Relaxed point defects in Ba2CeYTi2N6 (P21)

Each is one defect in a periodic cell, named by the atoms that it adds and removes. Nearby atoms may have rearranged, and its site needn't be the most stable one. Unless it was free, the lattice is the bulk crystal's, which may come from another functional.

One N vacancy (Ba12Ce6N35Ti12Y6, net moment 6.9 μB), relaxed in r2SCAN:
71
Lattice="-8.5691 0 5.5051 1.2002 0 10.956 -17.1382 12.1573 11.0102" pbc="T T T"
N -2.147 0.477 2.616
Ce -3.444 0.884 4.591
Ti -8.336 4.096 5.359
N -6.681 4.637 6.22
N -9.316 2.731 6.322
Ba -6.458 1.739 6.464
Y -10.679 5.202 7.321
N -11.586 7.451 7.502
N -4.567 0.463 8.044
Ti -9.62 1.992 8.103
Ti -3.497 2 8.076
N -1.89 1.38 8.942
N -8.022 1.393 8.982
N -10.585 3.419 9.025
N -4.489 3.389 9.022
Ba -13.725 4.292 9.245
Ba -7.613 4.308 9.222
Ce -5.882 0.9 10.033
Ba -13.148 7.835 9.992
Ti -10.781 4.112 10.846
N -11.89 5.604 10.925
N -9.134 4.666 11.715
N -5.635 2.709 11.814
N -11.763 2.763 11.827
Ba -8.873 1.76 11.945
Ce -16.163 6.99 11.864
Ce -10.053 6.986 11.886
Ba -2.797 1.755 11.953
Ba -14.447 10.352 12.677
Y -13.139 5.185 12.808
Y -7.034 5.209 12.825
N -17.577 9.473 12.887
N -14.059 7.445 12.989
N -7.022 0.426 13.627
Ti -5.956 1.967 13.592
N -17.468 6.549 13.844
Ti -12.452 8.065 13.841
N -11.377 6.537 13.854
Ti -18.549 8.071 13.852
N -4.367 1.362 14.461
N -6.95 3.387 14.502
Y -17.485 11.278 14.624
Ba -10.084 4.307 14.715
Ce -8.413 0.927 15.532
Ba -15.626 7.833 15.484
N -18.815 8.833 15.624
N -12.719 8.83 15.602
N -21.472 10.712 15.725
N -15.369 10.731 15.697
Ti -13.254 4.093 16.352
N -14.362 5.591 16.434
N -8.237 5.601 16.377
N -18.724 11.68 16.545
Ti -19.817 10.173 16.592
Ti -13.716 10.179 16.554
N -11.602 4.651 17.203
Ce -12.522 6.982 17.368
Ba -16.889 10.378 18.21
N -13.9 9.445 18.353
N -20.022 9.455 18.403
N -16.509 7.463 18.529
N -13.825 6.549 19.366
Ti -14.885 8.086 19.355
Y -19.962 11.26 20.094
Ba -18.077 7.845 20.965
N -15.043 8.993 21.095
N -17.829 10.747 21.195
N -21.183 11.681 21.996
Ti -16.201 10.21 22.072
Ba -19.339 10.381 23.676
Y -22.359 11.197 25.523
